Relaxed structures from a DFT study of the reaction Zr-O + H2O → Zr-OH + H-O of one molecule with one Zr-O bond in amorphous Zr2Al2O7

They can include metastable forms, forms that only their symmetry keeps from distorting, and reference structures, such as a clean host or a free molecule. Many lattices were held, and may come from another functional. Learned potentials proposed many of the starting structures, and made any amorphous part.

A cell of the film with the gas or its products, at a minimum along the reaction's path (20 Al, 2 H, 71 O and 20 Zr atoms), relaxed in r2SCAN+rVV10:
113
Lattice="10.7148 -0.112 -0.1172 -0.1106 10.9551 0.1812 -0.1167 0.1838 10.5795" pbc="T T T"
O 9.67 2.531 0.128
O 4.875 0.872 0.188
O 8.823 7.328 0.209
O 7.925 10.777 0.223
O 5.497 6.902 0.338
Zr 9.955 0.482 0.398
O 1.182 7.604 0.521
O 7.092 5.134 0.636
O 3.449 8.726 0.939
O 9.723 5.199 0.973
Zr 3.013 0.336 1.079
Al 5.312 5.202 1.105
O 1.073 3.556 1.24
O 3.266 5.483 1.203
Al 8.257 6.177 1.509
O 7.774 2.832 1.64
O 0.915 10.86 1.558
Zr 5.436 8.392 1.795
O 9.413 9.447 1.858
O 3.19 2.134 2.135
Zr 2.42 7.331 2.123
Zr 9.813 3.424 2.157
O 10.048 1.31 2.297
O 5.291 3.939 2.434
O 7.439 7.556 2.407
Zr 2.492 3.979 2.657
O 5.276 6.283 2.824
Al 0.293 9.775 2.754
O 6.278 9.74 3.022
O 8.269 5.081 3.058
H 4.411 6.068 3.272
O 3.996 8.245 3.331
O 1.465 8.632 3.337
O 2.992 10.889 3.345
Zr 6.744 3.03 3.351
H 5.958 6.112 3.533
O 5.491 1.425 3.602
O 0.569 3.959 3.646
Zr 8.245 9.081 3.551
O 2.602 5.913 3.696
Al 3.693 1.545 3.828
Al 9.488 0.989 3.929
O 7.981 0.165 3.966
O 8.978 2.747 4.07
O 10.262 10.156 4.174
Al 2.996 9.401 4.322
O 3.021 3.143 4.427
Al 6.089 10.884 4.445
Al 8.273 5.938 4.556
O 9.184 7.453 4.648
O 6.567 6.181 5.085
O 4.614 9.887 5.162
Zr 10.582 3.453 5.412
O 7.199 8.95 5.423
O 10.452 1.151 5.453
O 6.73 3.41 5.522
Al 2.412 6.058 5.5
O 3.592 1.241 5.627
Zr 5.421 7.918 5.729
O 9.318 5.168 5.787
O 1.935 9.748 5.818
O 3.407 7.59 5.905
Al 0.319 10.505 5.916
O 6.425 0.56 5.997
O 1.457 4.651 6.016
O 3.883 5.035 6.118
O 1.064 7.19 6.181
Al 10.054 7.32 6.242
Zr 2.944 3.118 6.562
Zr 5.778 4.876 6.668
O 9.81 9.159 6.725
Al 2.203 8.365 7.038
O 9.182 2.99 7.108
Zr 4.333 10.899 7.108
O 1.004 2.617 7.206
Zr 7.525 9.919 7.229
Zr 7.09 2.141 7.268
O 5.604 9.169 7.306
Al 10.24 1.466 7.395
O 5.068 3.048 7.489
O 5.638 6.752 7.514
O 8.643 0.639 7.551
Al 8.98 4.872 7.553
O 0.643 11.006 7.697
O 9.491 6.651 7.82
O 3.296 1.345 8.048
O 7.308 4.462 8.066
O 3.389 9.275 8.177
O 6.006 0.413 8.301
Al -0.116 9.605 8.448
O 1.054 8.324 8.554
O 2.793 3.986 8.7
Al 1.792 0.871 8.857
O 7.492 8.826 8.87
Zr 5.206 8.063 9.108
O 9.664 4.57 9.155
O 0.098 1.52 9.286
O 3.333 7.137 9.331
O 6.7 2.34 9.52
Zr 4.34 2.652 9.462
O 1.256 5.511 9.805
Al 3.063 5.461 9.846
O 9.854 9.81 9.814
Zr 0.762 3.531 9.872
Zr 10.332 6.57 9.851
Al 2.312 8.679 9.91
O 2.054 10.457 10.033
Al 6.266 0.383 10.078
O 2.344 2.041 10.238
Zr 7.858 3.833 10.233
O 4.661 4.517 10.189
Al 8.31 9.197 10.435
O 5.712 9.572 10.585

A cell of the film with the gas or its products, at a minimum along the reaction's path (20 Al, 2 H, 71 O and 20 Zr atoms), relaxed in r2SCAN+rVV10:
113
Lattice="10.7148 -0.112 -0.1172 -0.1106 10.9551 0.1812 -0.1167 0.1838 10.5795" pbc="T T T"
O 9.657 2.505 0.121
O 5.439 6.857 0.063
O 4.977 0.779 0.184
O 8.844 7.296 0.161
O 8.011 10.722 0.273
Zr 10.064 0.508 0.442
O 7.043 5.15 0.612
O 1.277 7.536 0.698
O 9.653 5.117 0.91
Al 5.261 5.227 1.089
Zr 3.129 0.267 1.159
O 3.154 5.366 1.158
O 1.052 3.458 1.267
O 3.715 8.875 1.339
Zr 5.72 8.414 1.413
Al 8.254 6.131 1.48
O 7.734 2.838 1.625
O 1.013 10.872 1.663
O 9.481 9.337 1.828
O 3.292 2.156 2.152
Zr 9.772 3.394 2.158
Zr 2.741 7.228 2.222
O 10.07 1.307 2.318
O 7.484 7.562 2.305
O 5 6.578 2.354
O 5.281 4.115 2.553
Zr 2.438 3.957 2.682
Al 0.376 9.647 2.724
O 8.225 5.058 3.035
O 6.098 9.642 3.021
Zr 6.73 3.099 3.349
H 5.23 6.286 3.251
O 1.647 8.622 3.338
O 3.087 10.907 3.433
H 4.788 8.774 3.502
Zr 8.254 9.019 3.539
O 5.531 1.451 3.594
O 0.486 4.054 3.624
O 2.506 5.887 3.749
O 7.963 0.071 3.834
Al 9.456 0.936 3.906
Al 3.725 1.577 3.86
O 4.098 8.15 3.877
O 8.939 2.696 4.06
O 10.265 10.065 4.109
Al 2.928 9.472 4.433
Al 6.079 10.873 4.424
O 2.76 3.016 4.457
Al 8.16 5.894 4.541
O 9.106 7.397 4.587
O 6.479 6.189 5.108
O 7.132 8.924 5.345
O 4.606 9.925 5.298
O 10.366 1.046 5.442
Zr 10.594 3.426 5.378
O 6.725 3.415 5.521
Al 2.361 6.035 5.555
O 3.778 1.317 5.667
O 9.272 5.154 5.739
Zr 5.359 7.873 5.767
O 1.876 9.754 5.854
Al 0.237 10.427 5.914
O 6.529 0.561 5.951
O 1.386 4.67 6.117
O 3.848 4.922 6.074
O 0.992 7.213 6.142
Al 9.983 7.249 6.178
O 3.363 7.463 6.172
Zr 2.916 3.063 6.59
O 9.754 9.107 6.564
Zr 5.73 4.823 6.661
O 1.012 2.502 7.05
O 9.224 2.979 7.071
Al 2.079 8.364 7.069
Zr 7.598 9.94 7.092
Zr 4.387 10.912 7.15
Zr 7.126 2.15 7.266
Al 10.27 1.417 7.372
O 5.769 9.128 7.408
O 5.053 3.021 7.547
Al 8.977 4.815 7.508
O 5.553 6.675 7.546
O 8.651 0.666 7.561
O 9.459 6.583 7.777
O 0.514 10.88 7.761
O 7.308 4.408 8.043
O 3.235 1.271 8.067
O 3.351 9.283 8.059
O 6.039 0.474 8.254
Al 10.208 9.427 8.354
O 0.839 8.313 8.601
O 2.729 3.91 8.749
O 8.388 9.078 8.719
Al 1.783 0.68 8.926
Zr 4.928 8.007 8.955
O 9.662 4.524 9.122
O 0.163 1.543 9.263
O 3.103 7.163 9.381
O 6.773 2.295 9.537
Zr 4.319 2.575 9.497
O 1.211 5.468 9.798
Zr 10.302 6.486 9.787
Zr 0.786 3.472 9.9
Al 3.004 5.412 9.87
Al 6.4 0.407 10.004
Al 2.021 8.587 9.968
O 10.225 9.914 10.05
O 2.241 10.325 10.13
Zr 7.859 3.846 10.228
O 4.618 4.458 10.204
O 5.879 9.499 10.219
O 2.381 1.919 10.292
Al 8.652 9.23 10.558

A cell of the film with the gas or its products, at a minimum along the reaction's path (20 Al, 2 H, 71 O and 20 Zr atoms), relaxed in r2SCAN+rVV10:
113
Lattice="10.7148 -0.112 -0.1172 -0.1106 10.9551 0.1812 -0.1167 0.1838 10.5795" pbc="T T T"
O 9.63 2.495 0.087
O 5.327 6.88 0.115
O 4.974 0.802 0.18
O 8.883 7.286 0.155
O 8.003 10.694 0.25
Zr 10.047 0.509 0.428
O 7.027 5.182 0.591
O 9.623 5.068 0.835
O 1.438 7.621 0.805
Al 5.253 5.231 1.137
Zr 3.114 0.362 1.175
O 3.169 5.359 1.24
O 1.033 3.417 1.26
Zr 5.879 8.368 1.449
Al 8.284 6.102 1.464
O 7.713 2.845 1.607
O 3.868 9.145 1.633
O 1.009 10.915 1.654
O 9.49 9.351 1.816
Zr 9.742 3.38 2.138
O 3.314 2.208 2.188
O 10.038 1.301 2.305
O 7.564 7.538 2.312
O 5.049 6.604 2.413
Zr 2.794 7.196 2.379
O 5.327 4.132 2.601
H 4.106 9.378 2.56
Zr 2.352 3.946 2.712
Al 0.396 9.653 2.689
O 8.263 5.044 3.007
O 6.242 9.664 2.983
H 5.324 6.319 3.302
O 1.646 8.648 3.345
Zr 6.741 3.069 3.365
O 3.057 10.929 3.456
O 5.523 1.431 3.582
O 0.421 4.135 3.596
Zr 8.299 9.043 3.569
O 2.44 5.833 3.801
O 8.003 0.072 3.938
Al 9.492 0.936 3.919
Al 3.704 1.583 3.894
O 3.978 8.048 4
O 8.955 2.684 4.059
O 10.295 10.072 4.096
Al 2.943 9.462 4.439
Al 6.09 10.857 4.413
O 2.533 2.899 4.487
Al 8.175 5.885 4.512
O 9.121 7.386 4.578
O 6.476 6.167 5.05
O 7.129 8.889 5.349
O 4.611 9.949 5.261
O 10.446 1.055 5.431
O 6.737 3.384 5.528
Zr -0.07 3.514 5.475
Al 2.376 6.028 5.616
Zr 5.297 7.878 5.634
O 3.846 1.376 5.687
O 9.282 5.124 5.7
O 1.915 9.741 5.877
Al 0.27 10.415 5.908
O 6.51 0.546 5.956
O 3.862 4.857 6
O 1.006 7.23 6.13
O 1.382 4.678 6.174
Al 9.994 7.246 6.155
O 3.396 7.365 6.389
O 9.767 9.102 6.548
Zr 2.915 3.055 6.619
Zr 5.742 4.83 6.638
O 9.233 2.947 7.027
O 1.019 2.515 7.123
Al 2.087 8.35 7.099
Zr 7.557 9.912 7.089
Zr 4.39 10.901 7.147
Zr 7.133 2.132 7.258
Al 10.285 1.401 7.372
O 5.705 9.111 7.365
O 8.669 0.632 7.527
Al 8.982 4.772 7.452
O 5.055 3.04 7.566
O 5.636 6.641 7.553
O 9.446 6.554 7.736
O 0.537 10.861 7.766
O 7.327 4.374 8.025
O 3.247 1.264 8.082
O 3.317 9.301 8.106
O 6.059 0.435 8.251
Al 10.19 9.428 8.337
O 0.797 8.279 8.618
O 8.387 9.055 8.713
O 2.726 3.945 8.775
Al 1.804 0.646 8.945
Zr 4.904 7.965 8.908
O 9.694 4.495 9.06
O 0.175 1.513 9.278
O 3.076 7.158 9.38
O 6.763 2.285 9.531
Zr 4.339 2.597 9.499
Zr 10.267 6.441 9.711
Zr 0.795 3.463 9.871
Al 2.999 5.429 9.939
O 1.202 5.484 9.888
Al 1.989 8.582 9.949
Al 6.378 0.374 10.005
O 10.243 9.91 10.036
Zr 7.844 3.849 10.21
O 5.847 9.465 10.231
O 2.29 10.306 10.185
O 2.384 1.938 10.289
O 4.607 4.457 10.257
Al 8.682 9.22 10.547

A cell of the film after the reaction (20 Al, 2 H, 71 O and 20 Zr atoms), relaxed in r2SCAN+rVV10:
113
Lattice="10.7148 -0.112 -0.1172 -0.1106 10.9551 0.1812 -0.1167 0.1838 10.5795" pbc="T T T"
O 9.637 2.483 0.124
O 5.352 6.897 0.241
O 8.773 7.292 0.162
O 8.013 10.732 0.172
O 4.949 0.814 0.29
H 3.703 9.374 0.326
Zr 10.023 0.465 0.422
O 7.032 5.147 0.619
O 1.286 7.528 0.688
O 9.654 5.133 0.959
Al 5.256 5.178 1.086
Zr 3.091 0.379 1.229
O 1.035 3.429 1.237
O 3.134 5.329 1.163
O 3.702 9.086 1.267
Al 8.224 6.125 1.509
O 7.728 2.828 1.643
O 1.004 10.87 1.611
Zr 5.665 8.356 1.85
O 9.488 9.339 1.832
Zr 9.764 3.345 2.149
O 3.28 2.164 2.191
Zr 2.769 7.188 2.237
O 9.956 1.232 2.315
O 7.506 7.515 2.437
O 5.262 4.005 2.51
O 5.041 6.395 2.457
Zr 2.416 3.941 2.676
Al 0.417 9.635 2.689
O 6.464 9.857 2.947
O 8.197 5.018 3.067
O 1.685 8.6 3.294
Zr 6.735 3.124 3.378
H 5.175 6.084 3.366
O 4.228 8.27 3.489
O 3.078 10.932 3.462
O 5.578 1.434 3.648
O 0.505 3.891 3.638
Zr 8.378 9.038 3.583
O 2.434 5.87 3.701
Al 3.766 1.587 3.902
Al 9.493 0.931 3.967
O 8.924 2.662 4.078
O 10.353 10.081 4.089
Al 3.067 9.388 4.354
O 2.942 3.115 4.465
Al 8.137 5.912 4.545
Al 6.122 10.862 4.46
O 7.985 10.927 4.534
O 9.174 7.355 4.588
O 6.453 6.138 5.143
O 7.132 8.749 5.307
O 4.674 9.878 5.254
O 10.482 1.089 5.443
Zr 10.529 3.422 5.415
Al 2.351 6.017 5.503
O 6.693 3.393 5.566
O 3.699 1.287 5.681
O 9.235 5.141 5.762
O 3.333 7.559 5.823
Zr 5.366 7.88 5.798
O 1.946 9.763 5.803
Al 0.32 10.443 5.895
O 1.375 4.636 6.03
O 6.41 0.531 6.066
O 3.796 5.001 6.158
O 1.018 7.155 6.157
Al 10.009 7.211 6.194
O 9.802 9.094 6.504
Zr 2.881 3.078 6.598
Zr 5.702 4.838 6.696
Zr 7.666 9.909 6.931
Al 2.119 8.356 6.959
O 9.158 2.966 7.108
Zr 4.339 10.881 7.141
O 0.943 2.593 7.17
Zr 7.058 2.128 7.307
Al 10.242 1.408 7.394
O 8.612 0.647 7.513
O 5.004 3.037 7.521
Al 8.93 4.811 7.535
O 5.861 9.156 7.461
O 5.477 6.709 7.581
O 9.454 6.568 7.793
O 0.51 10.874 7.75
O 3.163 1.265 8.047
O 3.422 9.153 7.968
O 7.262 4.445 8.077
Al 10.2 9.398 8.315
O 5.741 0.586 8.405
O 0.829 8.29 8.51
O 8.379 9.06 8.622
O 2.72 3.893 8.757
Al 1.759 0.643 8.938
O 9.627 4.518 9.149
Zr 5.004 8.026 9.08
O 0.131 1.485 9.289
O 3.131 7.16 9.413
O 6.762 2.303 9.541
Zr 4.333 2.506 9.458
O 1.196 5.465 9.781
Zr 10.264 6.455 9.829
Zr 0.78 3.449 9.853
Al 3.004 5.391 9.871
Al 1.932 8.504 9.874
O 10.197 9.836 10.026
Al 6.316 0.333 10.089
O 2.283 10.238 10.052
Zr 7.834 3.824 10.247
O 4.617 4.429 10.187
O 2.357 1.898 10.284
O 5.854 9.472 10.449
Al 8.556 9.213 10.462

A cell of the film after the gas was taken out (20 Al, 70 O and 20 Zr atoms), relaxed in r2SCAN+rVV10:
110
Lattice="10.7148 -0.112 -0.1172 -0.1106 10.9551 0.1812 -0.1167 0.1838 10.5795" pbc="T T T"
O 4.878 0.813 0.15
O 9.62 2.503 0.149
O 8.725 7.366 0.218
O 7.945 10.772 0.174
Zr 9.962 0.416 0.427
O 5.376 6.924 0.539
O 7.094 5.176 0.554
O 1.261 7.595 0.568
Al 5.323 5.211 1.023
O 9.729 5.255 1.026
O 3.507 8.894 1.001
Zr 3.036 0.303 1.069
O 1.025 3.522 1.248
O 3.218 5.411 1.194
Al 8.212 6.194 1.524
O 0.941 10.892 1.621
O 7.687 2.904 1.656
Zr 5.526 8.516 1.769
O 9.5 9.412 1.937
O 3.247 2.167 2.122
Zr 2.595 7.26 2.115
Zr 9.768 3.404 2.164
O 9.915 1.274 2.3
O 7.355 7.519 2.496
O 5.364 4.449 2.616
Zr 2.445 3.988 2.681
Al 0.396 9.734 2.792
O 6.41 9.902 2.929
O 8.28 5.072 3.078
O 1.653 8.643 3.33
O 3.139 10.86 3.31
Zr 6.735 3.27 3.4
O 4.257 8.005 3.361
O 5.571 1.56 3.575
Zr 8.315 9.069 3.565
O 0.544 3.783 3.671
O 2.352 5.924 3.666
Al 3.752 1.577 3.793
Al 9.486 0.982 3.97
O 8.91 2.729 4.086
Al 6.227 0.016 4.198
O 8.066 0.04 4.232
O 10.376 10.164 4.191
Al 3.082 9.351 4.321
O 3.109 3.195 4.415
Al 8.234 5.968 4.562
O 9.236 7.43 4.624
O 4.686 9.884 5.061
O 6.572 6.119 5.169
Zr 10.526 3.452 5.447
O 7.2 8.785 5.378
O 10.473 1.176 5.468
Al 2.362 6.065 5.47
O 3.58 1.247 5.578
O 6.72 3.4 5.562
Zr 5.41 7.838 5.594
O 9.287 5.187 5.816
O 3.369 7.647 5.82
O 2.019 9.796 5.863
Al 0.373 10.524 5.932
O 6.355 0.571 5.968
O 1.422 4.631 5.985
O 3.827 5.077 6.14
O 1.066 7.186 6.212
Al 10.052 7.296 6.255
Zr 2.916 3.127 6.545
Zr 5.735 4.88 6.687
O 9.831 9.141 6.692
Al 2.206 8.366 7.045
Zr 4.307 10.881 7.038
O 9.148 2.988 7.149
Zr 7.5 9.904 7.067
O 5.558 9.137 7.206
Zr 7.061 2.129 7.252
O 0.97 2.632 7.266
Al 10.205 1.454 7.415
O 8.609 0.613 7.497
O 5.024 3.035 7.471
O 5.555 6.736 7.531
Al 8.946 4.898 7.591
O 0.612 11 7.713
O 9.513 6.656 7.861
O 3.259 1.314 8.01
O 7.272 4.468 8.084
O 3.428 9.228 8.231
O 5.947 0.399 8.261
Al -0.144 9.573 8.436
O 1.079 8.339 8.565
O 2.783 3.984 8.689
O 7.5 8.774 8.676
Al 1.761 0.872 8.855
Zr 5.169 8.078 9.011
O 9.615 4.583 9.203
O 0.056 1.488 9.315
Zr 4.303 2.61 9.427
O 3.344 7.126 9.403
O 6.681 2.305 9.498
Al 3.027 5.431 9.841
O 1.218 5.498 9.803
O 9.816 9.729 9.81
Zr 0.711 3.514 9.881
Zr 10.322 6.595 9.926
Al 2.318 8.697 9.939
Al 6.289 0.402 10.018
O 2.012 10.459 10.037
O 2.335 2.034 10.221
Zr 7.827 3.808 10.224
O 4.652 4.474 10.187
Al 8.175 9.185 10.263
O 5.883 9.517 10.49

A cell of the film with the gas or its products, at a minimum along the reaction's path (20 Al, 2 H, 71 O and 20 Zr atoms), relaxed in r2SCAN+rVV10:
113
Lattice="10.7148 -0.112 -0.1172 -0.1106 10.9551 0.1812 -0.1167 0.1838 10.5795" pbc="T T T"
O 4.946 0.802 0.119
O 9.436 2.374 0.096
O 8.845 7.243 0.162
O 7.797 10.584 0.208
Zr 9.877 0.26 0.421
O 6.899 5.34 0.56
O 1.391 7.547 0.555
O 9.517 5.032 0.901
Zr 3.038 0.342 0.982
O 3.619 9.027 1.001
Al 5.3 5.054 1.339
O 2.794 5.213 1.277
O 0.844 3.221 1.378
Al 8.183 6.174 1.501
O 7.561 2.978 1.591
O 0.944 10.919 1.592
O 4.781 6.678 1.66
Zr 5.528 8.53 1.804
O 9.571 9.354 1.916
Zr 9.615 3.29 2.142
Zr 2.765 7.11 2.154
O 9.752 1.15 2.286
O 3.231 2.283 2.303
O 7.389 7.553 2.41
Zr 2.152 3.948 2.79
Al 0.463 9.708 2.756
O 5.235 4.223 2.864
O 6.438 9.904 2.939
O 8.152 5.043 3.056
O 3.156 10.88 3.206
O 1.728 8.635 3.261
Zr 6.76 3.21 3.445
O 5.65 1.477 3.533
O 0.192 4.399 3.53
Zr 8.365 9.019 3.518
O 4.21 8.122 3.604
Al 3.851 1.457 3.732
O 2.413 5.885 3.774
Al 9.555 0.901 4.016
O 8.979 2.646 4.085
Al 3.057 9.451 4.235
O 10.465 10.169 4.173
Al 6.186 10.926 4.402
O 9.222 7.416 4.495
Al 8.225 5.921 4.552
O 8.027 10.916 4.559
O 1.922 2.925 4.675
O 6.472 6.129 5.034
O 4.645 10.027 5.049
O 7.11 8.801 5.277
Zr 0.011 3.591 5.362
Zr 5.276 7.833 5.394
O 10.57 1.161 5.516
O 3.777 1.492 5.503
O 6.867 3.441 5.548
Al 2.31 6.053 5.564
O 9.395 5.221 5.745
O 3.863 4.828 5.841
O 2.116 9.818 5.844
Al 0.417 10.48 5.944
O 6.392 0.63 5.984
O 1.033 7.321 6.093
O 3.422 7.431 6.142
H 7.622 7.668 6.118
Al 9.995 7.215 6.236
O 1.361 4.734 6.331
Zr 2.892 3.133 6.607
Zr 5.719 4.865 6.608
O 9.864 9.142 6.689
O 8.126 7.096 6.763
O 9.331 3.008 7.033
Zr 7.51 10.01 6.987
Zr 4.373 10.939 7.003
Al 2.202 8.378 7.053
O 5.547 9.118 7.053
Zr 7.212 2.236 7.219
Al 10.286 1.452 7.394
O 5.201 2.971 7.442
O 8.653 0.662 7.496
Al 9.126 4.843 7.516
O 5.56 6.611 7.557
O 1.138 2.531 7.697
H 7.956 7.528 7.663
O 0.664 10.962 7.722
O 3.378 1.311 7.994
O 7.393 4.448 8.01
O 9.977 6.487 7.965
O 3.468 9.24 8.246
O 6.074 0.181 8.301
O 3.225 4.176 8.5
O 7.541 8.704 8.514
Al -0.116 9.545 8.457
O 1.17 8.356 8.608
Al 1.794 0.976 8.79
Zr 5.19 8.095 8.796
O 9.616 4.468 9.19
O 0.025 1.331 9.412
Zr 4.377 2.706 9.39
O 6.731 2.365 9.458
O 3.519 7.107 9.63
O 1.264 5.243 9.784
O 9.711 9.655 9.775
Al 3.046 5.376 9.936
Zr 10.492 6.523 9.932
Al 6.405 0.652 9.97
Zr 0.498 3.344 9.977
Al 2.42 8.739 9.983
O 2.069 10.532 10.009
O 2.399 2.142 10.176
Zr 7.829 3.988 10.198
Al 8.051 8.993 10.207
O 4.557 4.389 10.512
O 6.171 8.693 10.526

A cell of the film with the gas or its products, at a minimum along the reaction's path (20 Al, 2 H, 71 O and 20 Zr atoms), relaxed in r2SCAN+rVV10:
113
Lattice="10.7148 -0.112 -0.1172 -0.1106 10.9551 0.1812 -0.1167 0.1838 10.5795" pbc="T T T"
O 4.923 0.795 0.143
O 9.407 2.377 0.1
O 8.831 7.236 0.167
O 7.781 10.576 0.224
Zr 9.859 0.257 0.443
O 6.879 5.337 0.572
O 1.39 7.545 0.568
O 9.51 5.031 0.92
Zr 3.018 0.345 1
O 3.613 9.021 1.012
O 2.785 5.205 1.296
O 0.82 3.222 1.385
Al 5.283 5.04 1.362
Al 8.169 6.17 1.503
O 7.54 2.971 1.609
O 0.926 10.914 1.611
O 4.771 6.67 1.675
Zr 5.519 8.522 1.819
O 9.553 9.352 1.941
Zr 9.594 3.296 2.155
Zr 2.758 7.105 2.167
O 9.745 1.158 2.3
O 3.212 2.283 2.329
O 7.384 7.539 2.44
Zr 2.12 3.943 2.806
Al 0.448 9.702 2.776
O 5.24 4.231 2.899
O 6.424 9.893 2.955
O 8.14 5.036 3.057
O 3.147 10.87 3.219
O 1.718 8.631 3.276
O 5.638 1.459 3.547
Zr 6.749 3.186 3.47
O 0.165 4.4 3.55
O 4.206 8.117 3.62
Zr 8.35 9.018 3.553
Al 3.842 1.446 3.746
O 2.392 5.882 3.783
Al 9.546 0.908 4.029
O 8.954 2.649 4.102
O 10.453 10.168 4.195
Al 3.045 9.444 4.253
Al 6.178 10.91 4.424
Al 8.247 5.928 4.53
O 9.215 7.427 4.547
O 8.018 10.924 4.557
O 1.881 2.916 4.695
O 6.54 6.145 5.143
O 4.629 10.021 5.072
O 7.104 8.812 5.297
Zr -0.02 3.601 5.394
Zr 5.287 7.855 5.411
O 10.55 1.164 5.533
O 3.758 1.489 5.513
O 6.825 3.433 5.569
Al 2.295 6.057 5.572
O 3.837 4.804 5.823
O 9.383 5.231 5.755
O 2.104 9.821 5.863
O 6.386 0.609 6.002
Al 0.406 10.482 5.963
O 1.031 7.334 6.09
O 3.422 7.425 6.156
O 1.347 4.738 6.343
Al 9.994 7.217 6.258
H 7.326 6.852 6.444
Zr 2.854 3.114 6.612
Zr 5.648 4.809 6.645
O 9.832 9.12 6.717
O 8.126 6.903 7.003
Zr 7.508 9.964 6.974
Zr 4.37 10.942 7.028
O 9.298 3.018 7.057
Al 2.199 8.377 7.065
O 5.537 9.106 7.075
Zr 7.208 2.219 7.241
Al 10.255 1.453 7.407
O 8.636 0.643 7.499
O 5.175 2.92 7.45
Al 9.051 4.927 7.535
O 5.549 6.591 7.568
O 1.107 2.539 7.718
O 0.636 10.962 7.738
H 7.918 7.545 7.795
O 3.341 1.302 8.003
O 7.34 4.407 8.038
O 10.088 6.498 7.981
O 6.045 0.169 8.328
O 3.469 9.237 8.271
O 3.25 4.19 8.489
O 7.54 8.678 8.527
Al -0.13 9.538 8.477
O 1.179 8.378 8.62
Al 1.765 0.975 8.811
Zr 5.17 8.076 8.816
O 9.565 4.506 9.199
O 0.002 1.327 9.431
Zr 4.357 2.688 9.402
O 6.704 2.348 9.479
O 3.51 7.093 9.645
O 1.258 5.22 9.799
O 9.7 9.65 9.796
Al 6.382 0.639 9.993
Zr 0.45 3.35 9.979
Al 3.037 5.36 9.95
Zr 10.496 6.522 9.951
Al 2.415 8.746 9.998
O 2.055 10.537 10.03
O 2.377 2.151 10.185
Zr 7.794 3.979 10.21
Al 8.04 8.989 10.223
O 4.542 4.365 10.537
O 6.161 8.684 10.538

A cell of the film with the gas or its products, at a minimum along the reaction's path (20 Al, 2 H, 71 O and 20 Zr atoms), relaxed in r2SCAN+rVV10:
113
Lattice="10.7148 -0.112 -0.1172 -0.1106 10.9551 0.1812 -0.1167 0.1838 10.5795" pbc="T T T"
O 9.401 2.391 0.073
Al 8.372 8.781 0.128
O 4.892 0.834 0.208
O 9.187 7.228 0.192
Zr 9.799 0.389 0.397
O 7.73 10.552 0.407
O 6.955 5.429 0.455
O 1.329 7.479 0.57
O 9.53 4.963 0.755
Zr 2.97 0.389 1.056
O 3.331 8.993 1.242
O 0.831 3.287 1.326
O 2.796 5.239 1.274
Al 5.456 5.026 1.382
Al 8.285 6.218 1.367
O 0.873 10.904 1.464
O 7.538 3.062 1.59
O 4.846 6.658 1.69
O 7.439 7.947 1.765
O 9.546 9.396 1.766
Zr 5.349 8.495 1.923
Zr 9.58 3.369 2.099
O 3.162 2.226 2.242
Zr 2.638 7.111 2.215
O 9.923 1.285 2.26
Zr 2.152 3.937 2.714
Al 0.419 9.757 2.705
O 5.344 4.152 2.884
O 8.25 5.346 2.931
O 1.519 8.565 3.308
O 2.81 10.897 3.348
Zr 6.675 2.851 3.428
Zr 8.326 9.144 3.436
O 7.776 0.32 3.468
O 5.319 1.31 3.524
O 0.215 4.354 3.527
O 4.026 8.122 3.604
O 6.282 9.177 3.735
O 2.369 5.824 3.774
Al 9.39 0.943 3.908
Al 3.472 1.505 3.876
O 8.9 2.714 4.038
O 10.277 10.198 4.097
Al 2.9 9.396 4.284
Al 8.184 6.023 4.508
O 9.098 7.579 4.455
Al 6.067 10.898 4.493
O 2.041 2.769 4.563
O 6.465 6.257 4.998
O 4.496 9.983 5.181
Zr 0.014 3.511 5.307
O 10.464 1.146 5.448
O 6.811 3.447 5.457
Al 2.289 6.002 5.549
Zr 5.291 7.896 5.472
O 8.082 9.802 5.532
O 3.724 1.433 5.643
O 9.312 5.352 5.718
O 3.836 4.809 5.84
H 8.887 9.295 5.763
O 1.95 9.737 5.8
O 6.433 0.691 5.946
Al 0.353 10.497 5.906
O 3.395 7.425 6.009
O 1.001 7.201 6.143
O 1.351 4.625 6.248
Al 9.921 7.242 6.27
Zr 5.722 4.857 6.534
Zr 2.937 3.116 6.675
O 8.043 7.672 6.811
O 10.12 9.093 6.757
O 9.338 3.013 6.906
Al 2.174 8.345 6.997
O 5.837 9.128 7.026
Zr 4.466 10.951 7.059
Zr 7.19 2.171 7.194
Al 10.286 1.458 7.393
O 5.206 2.969 7.398
Al 9.132 4.803 7.439
O 5.454 6.647 7.467
O 8.668 0.695 7.575
H 7.798 7.139 7.581
Zr 7.71 9.762 7.62
O 1.161 2.53 7.697
O 0.708 11.037 7.687
O 7.398 4.538 7.928
O 9.867 6.459 7.924
O 3.559 9.227 8.009
O 3.462 1.3 8.095
O 6.146 0.171 8.353
O 3.322 4.163 8.531
Al 0.08 9.609 8.537
O 1.246 8.298 8.652
Al 1.841 0.979 8.8
Zr 5.166 8.116 8.822
O 9.668 4.367 9.071
O 7.212 8.542 9.205
O 0.038 1.329 9.411
O 6.694 2.449 9.397
Zr 4.504 2.682 9.426
O 9.504 9.731 9.536
O 1.355 5.194 9.718
O 3.54 7.148 9.718
Zr 0.534 3.33 9.943
Zr -0.154 6.536 9.938
O 2.062 10.459 9.948
Al 3.121 5.359 9.983
Zr 7.816 3.982 10.105
Al 2.373 8.682 10.143
O 2.383 2.121 10.195
Al 6.012 11.044 10.302
O 4.609 4.385 10.583
O 5.357 9.384 10.589
